Relaxed crystal structures

K3LiAu8 (R3m), relaxed in r2SCAN:
{"group": "R3m", "cell": {"a": 5.686, "c": 27.767}, "sites": [["K", "3a", 0, 0, 0], ["K", "3a", 0, 0, 0.1261], ["K", "3a", 0, 0, 0.5015], ["Li", "3a", 0, 0, 0.6253], ["Au", "3a", 0, 0, 0.3126], ["Au", "3a", 0, 0, 0.8132], ["Au", "9b", 0.1655, 0.8345, 0.8987], ["Au", "9b", 0.1685, 0.8315, 0.3939]]}

LiLa3Ir8 (R3m), relaxed in r2SCAN:
{"group": "R3m", "cell": {"a": 5.393, "c": 26.327}, "sites": [["Li", "3a", 0, 0, 0], ["La", "3a", 0, 0, 0.1229], ["La", "3a", 0, 0, 0.5053], ["La", "3a", 0, 0, 0.6341], ["Ir", "3a", 0, 0, 0.3173], ["Ir", "3a", 0, 0, 0.8172], ["Ir", "9b", 0.165, 0.835, 0.9021], ["Ir", "9b", 0.1667, 0.8333, 0.3991]]}

LaAu8Bi3 (R3m), relaxed in r2SCAN:
{"group": "R3m", "cell": {"a": 5.685, "c": 28.14}, "sites": [["La", "3a", 0, 0, 0], ["Au", "3a", 0, 0, 0.1875], ["Au", "3a", 0, 0, 0.687], ["Au", "9b", 0.1661, 0.8339, 0.2712], ["Au", "9b", 0.1674, 0.8326, 0.7702], ["Bi", "3a", 0, 0, 0.3799], ["Bi", "3a", 0, 0, 0.5025], ["Bi", "3a", 0, 0, 0.8712]]}

LiSc3Cu8 (R3m), relaxed in r2SCAN:
{"group": "R3m", "cell": {"a": 4.942, "c": 24.43}, "sites": [["Li", "3a", 0, 0, 0], ["Sc", "3a", 0, 0, 0.1212], ["Sc", "3a", 0, 0, 0.5085], ["Sc", "3a", 0, 0, 0.6351], ["Cu", "3a", 0, 0, 0.3168], ["Cu", "3a", 0, 0, 0.8157], ["Cu", "9b", 0.1644, 0.8356, 0.3994], ["Cu", "9b", 0.1671, 0.8329, 0.8997]]}

KCa3Pd8 (R3m), relaxed in r2SCAN:
{"group": "R3m", "cell": {"a": 5.442, "c": 26.687}, "sites": [["K", "3a", 0, 0, 0], ["Ca", "3a", 0, 0, 0.123], ["Ca", "3a", 0, 0, 0.5015], ["Ca", "3a", 0, 0, 0.6288], ["Pd", "3a", 0, 0, 0.3132], ["Pd", "3a", 0, 0, 0.8135], ["Pd", "9b", 0.1656, 0.8344, 0.3989], ["Pd", "9b", 0.1681, 0.8319, 0.8948]]}

LiMg3Cu8 (R3m), relaxed in r2SCAN:
{"group": "R3m", "cell": {"a": 4.902, "c": 24}, "sites": [["Li", "3a", 0, 0, 0], ["Mg", "3a", 0, 0, 0.1236], ["Mg", "3a", 0, 0, 0.5016], ["Mg", "3a", 0, 0, 0.6278], ["Cu", "3a", 0, 0, 0.3135], ["Cu", "3a", 0, 0, 0.8134], ["Cu", "9b", 0.1663, 0.8337, 0.3967], ["Cu", "9b", 0.1669, 0.8331, 0.8967]]}
